Relaxed structures from a DFT study of the reaction O-H* + O-Sn(NMe2)3* → (O)2Sn(NMe2)2* + HNMe2 (later ligand exchange; following O-H* + Sn(NMe2)4 → O-Sn(NMe2)3* + HNMe2; the grafted Sn is bonded to one O and one OH of the surface) on hydroxylated rutile SnO2(110), with 4.7 terminal OH and 4.7 bridging OH per nm²

They can include metastable forms and reference structures, such as a clean host or a free molecule. Learned potentials proposed many of the starting structures, and made any amorphous part.

A slab (C4H34N2O108Sn49), relaxed in r2SCAN+rVV10 with the first 90 atoms held:
197
Lattice="11.7086 0 0 4.0184 10.9974 0 0 0 32.5" pbc="T T F"
H 0.828 0.143 6.003
H 3.453 1.976 6.006
H 6.062 3.806 6
H 8.692 5.643 6.003
H 11.317 7.475 6.007
H 13.927 9.304 6.001
O 2.922 1.295 6.444
O 5.537 3.125 6.444
O 8.164 4.962 6.444
O 10.786 6.794 6.445
O 13.402 8.622 6.445
O 4.319 10.459 6.444
H 6.565 1.755 6.693
H 9.187 3.588 6.692
H 11.807 5.422 6.694
H 2.718 7.256 6.695
H 5.341 9.089 6.694
H 7.963 10.921 6.693
O 7.095 1.01 7.107
O 9.716 2.843 7.107
O 12.337 4.676 7.109
O 3.249 6.51 7.108
O 5.871 8.343 7.108
O 8.492 10.176 7.108
O 9.669 0.12 8.24
O 12.29 1.953 8.241
O 3.202 3.786 8.242
O 5.824 5.618 8.24
O 8.445 7.452 8.241
O 11.066 9.284 8.242
Sn 2.659 1.777 8.392
Sn 5.279 3.61 8.392
Sn 7.901 5.443 8.391
Sn 10.522 7.275 8.392
Sn 13.143 9.109 8.392
Sn 4.056 10.942 8.392
Sn 8.5 1.793 8.464
Sn 11.122 3.626 8.466
Sn 2.034 5.459 8.466
Sn 4.655 7.292 8.465
Sn 7.277 9.125 8.466
Sn 9.898 10.958 8.466
O 4.719 1.633 8.638
O 7.339 3.466 8.635
O 9.961 5.299 8.638
O 12.582 7.132 8.638
O 3.494 8.965 8.635
O 6.116 10.798 8.637
O 7.262 0.776 9.745
O 9.883 2.609 9.745
O 12.504 4.442 9.746
O 3.417 6.274 9.746
O 6.038 8.107 9.745
O 8.659 9.94 9.746
O 11.658 0.071 10.449
O 5.192 3.738 10.449
O 7.813 5.57 10.449
O 2.571 1.904 10.45
O 10.434 7.403 10.45
O 13.056 9.236 10.45
Sn 1.314 0.911 11.747
O 5.114 1.058 11.712
Sn 3.936 2.744 11.747
O 7.735 2.891 11.712
Sn 6.556 4.577 11.747
O 10.356 4.724 11.713
Sn 9.178 6.41 11.747
O 12.977 6.557 11.713
Sn 11.799 8.243 11.747
O 3.89 8.39 11.713
Sn 14.42 10.076 11.748
O 6.511 10.223 11.714
Sn 7.173 0.904 11.802
Sn 9.794 2.737 11.802
Sn 12.415 4.57 11.802
Sn 3.328 6.403 11.802
Sn 5.949 8.236 11.802
Sn 8.57 10.069 11.802
O 9.226 0.759 11.857
O 11.847 2.592 11.857
O 2.76 4.425 11.858
O 5.381 6.258 11.858
O 8.002 8.091 11.858
O 10.623 9.924 11.857
O 2.657 1.782 13.054
O 5.278 3.615 13.054
O 7.899 5.448 13.054
O 10.52 7.28 13.054
O 13.141 9.114 13.054
O 4.054 10.947 13.054
O 7.131 0.96 13.846
O 9.743 2.807 13.845
O 12.367 4.644 13.848
O 3.281 6.479 13.85
O 5.907 8.297 13.852
O 8.528 10.125 13.851
O 12.261 1.997 15.037
O 3.177 3.84 15.038
Sn 11.705 0.021 15.1
O 9.65 0.164 15.065
Sn 8.465 1.844 15.147
Sn 2.612 1.853 15.093
Sn 5.224 3.676 15.115
Sn 7.847 5.511 15.099
O 5.792 5.657 15.068
Sn 10.472 7.345 15.095
O 8.416 7.491 15.061
Sn 13.098 9.181 15.09
O 11.041 9.326 15.064
Sn 5.841 0.008 15.161
O 4.671 1.693 15.161
O 7.283 3.527 15.189
Sn 11.089 3.677 15.15
O 9.906 5.359 15.186
Sn 13.712 5.515 15.158
O 12.531 7.197 15.178
Sn 4.626 7.345 15.157
O 3.451 9.034 15.194
Sn 7.243 9.175 15.162
O 6.067 10.857 15.176
O 7.204 0.862 16.446
O 9.823 2.692 16.446
O 12.449 4.525 16.451
O 3.351 6.393 16.465
O 5.974 8.198 16.47
O 8.584 10.032 16.468
O 2.541 1.96 17.117
O 10.402 7.442 17.146
O 13.052 9.272 17.142
O 11.661 0.133 17.167
O 5.12 3.757 17.181
O 7.759 5.615 17.156
O 5.068 1.101 18.307
O 7.687 2.94 18.29
O 10.311 4.78 18.294
O 12.925 6.619 18.278
Sn 6.507 4.594 18.427
Sn 9.152 6.435 18.418
Sn 11.772 8.287 18.411
O 3.887 8.475 18.424
Sn 14.394 10.144 18.398
O 6.461 10.249 18.415
Sn 1.322 0.992 18.452
Sn 7.122 0.962 18.502
Sn 3.861 2.755 18.509
Sn 9.745 2.801 18.503
Sn 12.38 4.632 18.508
Sn 3.282 6.481 18.525
Sn 5.956 8.245 18.535
Sn 8.526 10.144 18.54
O 9.195 0.794 18.628
O 11.799 2.644 18.634
O 5.347 6.268 18.626
O 8.013 8.105 18.618
O 10.629 9.95 18.576
O 2.739 4.494 18.656
O 2.629 1.778 19.755
O 5.318 3.565 19.825
O 7.923 5.398 19.788
O 10.545 7.254 19.796
O 13.179 9.081 19.784
O 15.717 10.975 19.805
H 5.845 2.819 20.225
H 8.445 4.661 20.207
H 11.079 6.512 20.2
H 13.69 8.299 20.163
O 6.887 1.369 20.476
O 9.499 3.207 20.482
O 12.106 5.1 20.474
O 2.931 6.941 20.479
O 8.588 10.319 20.548
O 5.894 8.393 20.569
H 6.278 0.695 20.821
H 8.88 2.557 20.849
H 2.338 6.267 20.845
H 11.514 4.442 20.867
H 8.731 9.427 20.887
H 2.671 0.564 21.206
Sn 4.727 9.758 21.211
H 0.761 1.892 21.591
N 2.063 0.283 22
H 10.22 0.477 22.189
H 13.152 10.083 22.168
C 1.335 1.501 22.429
H 2.053 2.261 22.741
H 7.398 9.819 22.739
C 13.998 10.538 22.697
H 14 7.873 22.845
N 15.165 9.657 22.757
C 6.903 10.721 23.091
H 0.674 1.251 23.258
H 3.995 7.683 23.268
C 3.142 8.358 23.338
H 3.641 0.448 23.397
H 13.684 10.775 23.72
H 6.255 10.488 23.937
H 14.602 8.498 24.397

A slab (C4H34N2O108Sn49), relaxed in r2SCAN+rVV10 with the first 90 atoms held:
197
Lattice="11.7086 0 0 4.0184 10.9974 0 0 0 32.5" pbc="T T F"
H 0.828 0.143 6.003
H 3.453 1.976 6.006
H 6.062 3.806 6
H 8.692 5.643 6.003
H 11.317 7.475 6.007
H 13.927 9.304 6.001
O 2.922 1.295 6.444
O 5.537 3.125 6.444
O 8.164 4.962 6.444
O 10.786 6.794 6.445
O 13.402 8.622 6.445
O 4.319 10.459 6.444
H 6.565 1.755 6.693
H 9.187 3.588 6.692
H 11.807 5.422 6.694
H 2.718 7.256 6.695
H 5.341 9.089 6.694
H 7.963 10.921 6.693
O 7.095 1.01 7.107
O 9.716 2.843 7.107
O 12.337 4.676 7.109
O 3.249 6.51 7.108
O 5.871 8.343 7.108
O 8.492 10.176 7.108
O 9.669 0.12 8.24
O 12.29 1.953 8.241
O 3.202 3.786 8.242
O 5.824 5.618 8.24
O 8.445 7.452 8.241
O 11.066 9.284 8.242
Sn 2.659 1.777 8.392
Sn 5.279 3.61 8.392
Sn 7.901 5.443 8.391
Sn 10.522 7.275 8.392
Sn 13.143 9.109 8.392
Sn 4.056 10.942 8.392
Sn 8.5 1.793 8.464
Sn 11.122 3.626 8.466
Sn 2.034 5.459 8.466
Sn 4.655 7.292 8.465
Sn 7.277 9.125 8.466
Sn 9.898 10.958 8.466
O 4.719 1.633 8.638
O 7.339 3.466 8.635
O 9.961 5.299 8.638
O 12.582 7.132 8.638
O 3.494 8.965 8.635
O 6.116 10.798 8.637
O 7.262 0.776 9.745
O 9.883 2.609 9.745
O 12.504 4.442 9.746
O 3.417 6.274 9.746
O 6.038 8.107 9.745
O 8.659 9.94 9.746
O 11.658 0.071 10.449
O 5.192 3.738 10.449
O 7.813 5.57 10.449
O 2.571 1.904 10.45
O 10.434 7.403 10.45
O 13.056 9.236 10.45
Sn 1.314 0.911 11.747
O 5.114 1.058 11.712
Sn 3.936 2.744 11.747
O 7.735 2.891 11.712
Sn 6.556 4.577 11.747
O 10.356 4.724 11.713
Sn 9.178 6.41 11.747
O 12.977 6.557 11.713
Sn 11.799 8.243 11.747
O 3.89 8.39 11.713
Sn 14.42 10.076 11.748
O 6.511 10.223 11.714
Sn 7.173 0.904 11.802
Sn 9.794 2.737 11.802
Sn 12.415 4.57 11.802
Sn 3.328 6.403 11.802
Sn 5.949 8.236 11.802
Sn 8.57 10.069 11.802
O 9.226 0.759 11.857
O 11.847 2.592 11.857
O 2.76 4.425 11.858
O 5.381 6.258 11.858
O 8.002 8.091 11.858
O 10.623 9.924 11.857
O 2.657 1.782 13.054
O 5.278 3.615 13.054
O 7.899 5.448 13.054
O 10.52 7.28 13.054
O 13.141 9.114 13.054
O 4.054 10.947 13.054
O 7.123 0.976 13.845
O 9.747 2.808 13.844
O 12.382 4.63 13.848
O 8.514 10.139 13.846
O 3.29 6.462 13.856
O 5.903 8.294 13.852
O 9.643 0.165 15.039
O 11.033 9.33 15.035
Sn 5.843 0.01 15.147
Sn 11.691 0.01 15.101
Sn 2.608 1.848 15.094
O 12.261 1.989 15.067
Sn 5.234 3.681 15.1
Sn 11.091 3.68 15.144
O 3.179 3.83 15.067
Sn 7.856 5.517 15.1
O 5.801 5.661 15.062
Sn 10.48 7.352 15.112
O 8.423 7.498 15.067
Sn 13.093 9.176 15.089
O 4.665 1.696 15.181
Sn 8.468 1.843 15.151
O 7.292 3.531 15.184
O 9.914 5.366 15.188
Sn 13.717 5.516 15.171
O 12.532 7.188 15.158
Sn 4.622 7.339 15.168
O 3.45 9.025 15.174
Sn 7.237 9.173 15.152
O 6.059 10.859 15.193
O 7.197 0.862 16.445
O 9.829 2.697 16.442
O 12.447 4.521 16.447
O 8.58 10.039 16.447
O 3.356 6.389 16.488
O 5.973 8.201 16.471
O 13.03 9.26 17.109
O 11.6 0.082 17.167
O 2.534 1.935 17.152
O 5.159 3.786 17.154
O 7.786 5.631 17.157
O 10.441 7.469 17.176
O 5.059 1.12 18.299
O 7.684 2.949 18.29
O 10.321 4.775 18.285
O 12.945 6.599 18.313
Sn 1.258 0.951 18.399
Sn 3.903 2.785 18.426
Sn 6.537 4.615 18.431
Sn 9.181 6.455 18.42
Sn 14.33 10.098 18.448
O 6.44 10.264 18.364
Sn 7.13 0.959 18.504
Sn 9.748 2.806 18.497
Sn 12.38 4.633 18.501
Sn 5.95 8.248 18.536
Sn 11.816 8.309 18.501
O 3.895 8.454 18.494
Sn 8.526 10.138 18.496
O 9.195 0.828 18.606
O 11.827 2.628 18.636
O 2.733 4.428 18.611
O 5.374 6.272 18.624
Sn 3.285 6.466 18.574
O 8.014 8.125 18.623
O 10.575 9.966 18.615
O 13.131 9.159 19.747
O 11.7 0.003 19.807
O 2.67 1.717 19.799
O 5.308 3.566 19.798
O 7.948 5.413 19.788
O 10.549 7.23 19.822
H 3.207 0.976 20.189
H 5.836 2.824 20.204
H 8.474 4.677 20.206
H 11.076 6.488 20.227
O 6.891 1.401 20.474
O 9.506 3.227 20.475
O 12.125 5.037 20.478
O 8.309 10.559 20.478
O 3.103 6.55 20.561
O 5.967 8.482 20.579
H 8.886 2.581 20.844
H 2.381 5.947 20.798
H 6.319 0.724 20.864
H 11.55 4.36 20.863
H 7.906 9.779 20.885
Sn 4.8 9.856 21.221
H 14.306 8.404 21.251
H 13.479 10.6 21.691
N 14.731 8.938 22.034
H 11.647 1.533 22.188
H 1.626 2.054 22.167
C 13.768 9.955 22.518
C 0.899 1.428 22.698
H 4.078 7.239 22.67
N 1.306 0.024 22.768
H 3.407 0.426 22.837
H 12.874 9.452 22.89
C 3.415 7.987 23.099
H 6.939 9.798 23.35
H 14.231 10.528 23.321
C 6.647 10.851 23.357
H 14.232 7.491 23.485
H 0.787 1.815 23.718
H 3.903 8.537 23.905
H 2.599 0.185 24.401

A slab (C4H34N2O108Sn49), relaxed in r2SCAN+rVV10 with the first 90 atoms held:
197
Lattice="11.7086 0 0 4.0184 10.9974 0 0 0 32.5" pbc="T T F"
H 0.828 0.143 6.003
H 3.453 1.976 6.006
H 6.062 3.806 6
H 8.692 5.643 6.003
H 11.317 7.475 6.007
H 13.927 9.304 6.001
O 2.922 1.295 6.444
O 5.537 3.125 6.444
O 8.164 4.962 6.444
O 10.786 6.794 6.445
O 13.402 8.622 6.445
O 4.319 10.459 6.444
H 6.565 1.755 6.693
H 9.187 3.588 6.692
H 11.807 5.422 6.694
H 2.718 7.256 6.695
H 5.341 9.089 6.694
H 7.963 10.921 6.693
O 7.095 1.01 7.107
O 9.716 2.843 7.107
O 12.337 4.676 7.109
O 3.249 6.51 7.108
O 5.871 8.343 7.108
O 8.492 10.176 7.108
O 9.669 0.12 8.24
O 12.29 1.953 8.241
O 3.202 3.786 8.242
O 5.824 5.618 8.24
O 8.445 7.452 8.241
O 11.066 9.284 8.242
Sn 2.659 1.777 8.392
Sn 5.279 3.61 8.392
Sn 7.901 5.443 8.391
Sn 10.522 7.275 8.392
Sn 13.143 9.109 8.392
Sn 4.056 10.942 8.392
Sn 8.5 1.793 8.464
Sn 11.122 3.626 8.466
Sn 2.034 5.459 8.466
Sn 4.655 7.292 8.465
Sn 7.277 9.125 8.466
Sn 9.898 10.958 8.466
O 4.719 1.633 8.638
O 7.339 3.466 8.635
O 9.961 5.299 8.638
O 12.582 7.132 8.638
O 3.494 8.965 8.635
O 6.116 10.798 8.637
O 7.262 0.776 9.745
O 9.883 2.609 9.745
O 12.504 4.442 9.746
O 3.417 6.274 9.746
O 6.038 8.107 9.745
O 8.659 9.94 9.746
O 11.658 0.071 10.449
O 5.192 3.738 10.449
O 7.813 5.57 10.449
O 2.571 1.904 10.45
O 10.434 7.403 10.45
O 13.056 9.236 10.45
Sn 1.314 0.911 11.747
O 5.114 1.058 11.712
Sn 3.936 2.744 11.747
O 7.735 2.891 11.712
Sn 6.556 4.577 11.747
O 10.356 4.724 11.713
Sn 9.178 6.41 11.747
O 12.977 6.557 11.713
Sn 11.799 8.243 11.747
O 3.89 8.39 11.713
Sn 14.42 10.076 11.748
O 6.511 10.223 11.714
Sn 7.173 0.904 11.802
Sn 9.794 2.737 11.802
Sn 12.415 4.57 11.802
Sn 3.328 6.403 11.802
Sn 5.949 8.236 11.802
Sn 8.57 10.069 11.802
O 9.226 0.759 11.857
O 11.847 2.592 11.857
O 2.76 4.425 11.858
O 5.381 6.258 11.858
O 8.002 8.091 11.858
O 10.623 9.924 11.857
O 2.657 1.782 13.054
O 5.278 3.615 13.054
O 7.899 5.448 13.054
O 10.52 7.28 13.054
O 13.141 9.114 13.054
O 4.054 10.947 13.054
O 7.131 0.961 13.847
O 9.746 2.806 13.848
O 12.364 4.64 13.849
O 3.28 6.478 13.847
O 5.908 8.301 13.851
O 8.525 10.126 13.853
O 12.263 1.997 15.042
O 3.176 3.837 15.036
Sn 11.704 0.02 15.098
O 9.649 0.165 15.065
Sn 2.614 1.85 15.088
Sn 5.224 3.68 15.111
Sn 7.85 5.512 15.101
O 5.796 5.661 15.065
Sn 4.628 7.348 15.15
Sn 10.473 7.343 15.1
O 8.418 7.492 15.059
Sn 13.095 9.183 15.093
O 11.038 9.324 15.065
Sn 5.84 0.007 15.159
O 4.673 1.694 15.162
Sn 8.465 1.846 15.153
O 7.283 3.528 15.186
Sn 11.089 3.676 15.161
O 9.907 5.359 15.187
Sn 13.708 5.512 15.155
O 12.532 7.198 15.18
O 3.448 9.033 15.191
Sn 7.244 9.174 15.166
O 6.067 10.856 15.177
O 7.202 0.853 16.442
O 3.363 6.379 16.445
O 9.82 2.697 16.456
O 12.442 4.536 16.46
O 5.976 8.199 16.473
O 8.58 10.033 16.476
O 2.552 1.951 17.109
O 13.04 9.283 17.146
O 11.66 0.132 17.16
O 5.126 3.767 17.174
O 7.768 5.618 17.16
O 10.397 7.439 17.155
O 5.064 1.096 18.316
O 7.675 2.932 18.255
O 10.316 4.782 18.336
O 12.95 6.64 18.265
Sn 1.312 1.011 18.43
Sn 6.517 4.593 18.425
Sn 9.151 6.435 18.441
Sn 11.773 8.283 18.416
O 3.88 8.473 18.367
Sn 14.399 10.141 18.399
Sn 7.123 0.957 18.494
Sn 3.87 2.762 18.49
Sn 9.738 2.803 18.523
Sn 12.377 4.638 18.53
Sn 3.283 6.472 18.49
Sn 5.938 8.256 18.543
Sn 8.523 10.138 18.55
O 6.452 10.257 18.456
O 9.193 0.784 18.619
O 11.793 2.651 18.623
O 2.743 4.487 18.614
O 5.352 6.271 18.646
O 7.995 8.103 18.64
O 10.626 9.946 18.594
O 2.623 1.803 19.738
O 11.704 0.007 19.792
O 5.316 3.569 19.82
O 7.922 5.382 19.795
O 10.556 7.248 19.804
O 13.19 9.081 19.793
H 5.842 2.821 20.218
H 8.44 4.632 20.212
H 11.09 6.497 20.209
H 13.702 8.326 20.19
O 6.886 1.378 20.467
O 9.376 3.156 20.478
O 12.131 5.125 20.474
O 2.947 6.822 20.472
O 5.761 8.379 20.59
O 8.564 10.284 20.561
H 6.293 0.699 20.828
H 8.713 2.511 20.772
H 12.973 5.497 20.779
H 3.808 6.916 20.902
H 8.775 9.399 20.883
H 2.569 0.94 21.144
Sn 4.853 9.937 21.241
H 12.215 1.992 21.554
N 2.034 0.58 21.982
H 10.148 0.406 22.215
H 13.234 9.909 22.293
C 1.145 1.701 22.387
H 1.764 2.558 22.657
H 7.638 10.414 22.713
N 3.594 9.71 22.784
C 14.053 10.467 22.764
H 14.365 7.795 22.908
C 2.942 0.184 23.076
H 0.541 1.394 23.24
H 4.38 7.83 23.327
H 3.525 1.052 23.391
C 3.445 8.392 23.386
H 13.762 10.709 23.793
H 6.371 10.819 23.92
H 3.189 8.506 24.446

A slab (C4H34N2O108Sn49), relaxed in r2SCAN+rVV10 with the first 90 atoms held:
197
Lattice="11.7086 0 0 4.0184 10.9974 0 0 0 32.5" pbc="T T F"
H 0.828 0.143 6.003
H 3.453 1.976 6.006
H 6.062 3.806 6
H 8.692 5.643 6.003
H 11.317 7.475 6.007
H 13.927 9.304 6.001
O 2.922 1.295 6.444
O 5.537 3.125 6.444
O 8.164 4.962 6.444
O 10.786 6.794 6.445
O 13.402 8.622 6.445
O 4.319 10.459 6.444
H 6.565 1.755 6.693
H 9.187 3.588 6.692
H 11.807 5.422 6.694
H 2.718 7.256 6.695
H 5.341 9.089 6.694
H 7.963 10.921 6.693
O 7.095 1.01 7.107
O 9.716 2.843 7.107
O 12.337 4.676 7.109
O 3.249 6.51 7.108
O 5.871 8.343 7.108
O 8.492 10.176 7.108
O 9.669 0.12 8.24
O 12.29 1.953 8.241
O 3.202 3.786 8.242
O 5.824 5.618 8.24
O 8.445 7.452 8.241
O 11.066 9.284 8.242
Sn 2.659 1.777 8.392
Sn 5.279 3.61 8.392
Sn 7.901 5.443 8.391
Sn 10.522 7.275 8.392
Sn 13.143 9.109 8.392
Sn 4.056 10.942 8.392
Sn 8.5 1.793 8.464
Sn 11.122 3.626 8.466
Sn 2.034 5.459 8.466
Sn 4.655 7.292 8.465
Sn 7.277 9.125 8.466
Sn 9.898 10.958 8.466
O 4.719 1.633 8.638
O 7.339 3.466 8.635
O 9.961 5.299 8.638
O 12.582 7.132 8.638
O 3.494 8.965 8.635
O 6.116 10.798 8.637
O 7.262 0.776 9.745
O 9.883 2.609 9.745
O 12.504 4.442 9.746
O 3.417 6.274 9.746
O 6.038 8.107 9.745
O 8.659 9.94 9.746
O 11.658 0.071 10.449
O 5.192 3.738 10.449
O 7.813 5.57 10.449
O 2.571 1.904 10.45
O 10.434 7.403 10.45
O 13.056 9.236 10.45
Sn 1.314 0.911 11.747
O 5.114 1.058 11.712
Sn 3.936 2.744 11.747
O 7.735 2.891 11.712
Sn 6.556 4.577 11.747
O 10.356 4.724 11.713
Sn 9.178 6.41 11.747
O 12.977 6.557 11.713
Sn 11.799 8.243 11.747
O 3.89 8.39 11.713
Sn 14.42 10.076 11.748
O 6.511 10.223 11.714
Sn 7.173 0.904 11.802
Sn 9.794 2.737 11.802
Sn 12.415 4.57 11.802
Sn 3.328 6.403 11.802
Sn 5.949 8.236 11.802
Sn 8.57 10.069 11.802
O 9.226 0.759 11.857
O 11.847 2.592 11.857
O 2.76 4.425 11.858
O 5.381 6.258 11.858
O 8.002 8.091 11.858
O 10.623 9.924 11.857
O 2.657 1.782 13.054
O 5.278 3.615 13.054
O 7.899 5.448 13.054
O 10.52 7.28 13.054
O 13.141 9.114 13.054
O 4.054 10.947 13.054
O 7.125 0.971 13.845
O 9.748 2.804 13.844
O 12.378 4.64 13.848
O 8.519 10.132 13.847
O 3.287 6.47 13.857
O 5.899 8.298 13.854
O 12.264 1.996 15.05
O 11.038 9.327 15.05
Sn 5.842 0.009 15.149
Sn 11.699 0.016 15.093
O 9.644 0.161 15.056
Sn 2.608 1.849 15.099
Sn 5.232 3.681 15.099
Sn 11.092 3.682 15.145
O 3.177 3.83 15.063
Sn 7.853 5.515 15.099
O 5.799 5.661 15.059
Sn 10.474 7.349 15.103
O 8.419 7.495 15.059
Sn 13.094 9.177 15.095
O 4.666 1.696 15.18
Sn 8.468 1.844 15.15
O 7.291 3.529 15.18
O 9.911 5.364 15.179
Sn 13.716 5.516 15.168
O 12.531 7.194 15.178
Sn 4.623 7.342 15.174
O 3.445 9.03 15.194
Sn 7.236 9.172 15.159
O 6.064 10.861 15.179
O 7.203 0.856 16.442
O 9.831 2.696 16.443
O 12.443 4.53 16.45
O 3.351 6.385 16.483
O 5.971 8.206 16.475
O 8.591 10.028 16.451
O 11.63 0.12 17.147
O 13.025 9.265 17.146
O 2.527 1.936 17.157
O 5.155 3.786 17.151
O 7.786 5.623 17.153
O 10.413 7.454 17.163
O 5.067 1.115 18.277
O 7.684 2.948 18.278
O 10.317 4.779 18.288
O 12.942 6.616 18.324
O 6.454 10.27 18.339
Sn 1.274 0.95 18.442
Sn 3.904 2.78 18.424
Sn 6.531 4.616 18.427
Sn 9.159 6.45 18.43
O 3.863 8.46 18.441
Sn 14.375 10.134 18.398
Sn 7.128 0.963 18.497
Sn 9.748 2.808 18.497
Sn 12.378 4.634 18.506
Sn 11.78 8.283 18.459
Sn 8.527 10.135 18.505
O 9.197 0.818 18.597
O 2.728 4.43 18.598
O 5.378 6.281 18.595
Sn 3.295 6.459 18.566
O 8.004 8.122 18.634
Sn 5.931 8.27 18.553
O 10.596 9.954 18.615
O 11.824 2.63 18.65
O 13.107 9.207 19.747
O 2.679 1.748 19.803
O 5.308 3.568 19.79
O 7.938 5.406 19.791
O 10.554 7.232 19.813
O 4.015 10.963 19.783
H 3.185 1.015 20.246
H 5.835 2.829 20.202
H 8.464 4.667 20.207
H 11.084 6.485 20.215
O 6.892 1.401 20.464
O 9.477 3.224 20.467
O 12.117 5.073 20.473
O 3.154 6.591 20.537
O 8.349 10.584 20.469
O 5.89 8.499 20.563
H 13.576 9.01 20.665
H 8.845 2.585 20.831
H 2.42 6.023 20.815
H 6.311 0.733 20.857
H 11.569 4.39 20.884
H 7.833 9.882 20.89
Sn 4.617 9.751 21.285
H 9.772 0.314 21.645
H 12.101 1.66 22.01
N 14.402 9.312 21.965
N 1.669 0.036 22.4
C 13.745 10.548 22.424
H 12.689 10.333 22.614
C 1.158 1.353 22.726
H 1.969 2.09 22.665
H 3.18 7.392 22.666
C 14.348 8.274 23.003
H 7.036 9.554 23.041
H 13.303 7.994 23.169
H 3.57 0.22 23.264
C 6.71 10.561 23.312
H 14.187 10.944 23.346
H 0.731 1.404 23.739
H 14.757 8.628 23.958
H 6.366 10.536 24.357
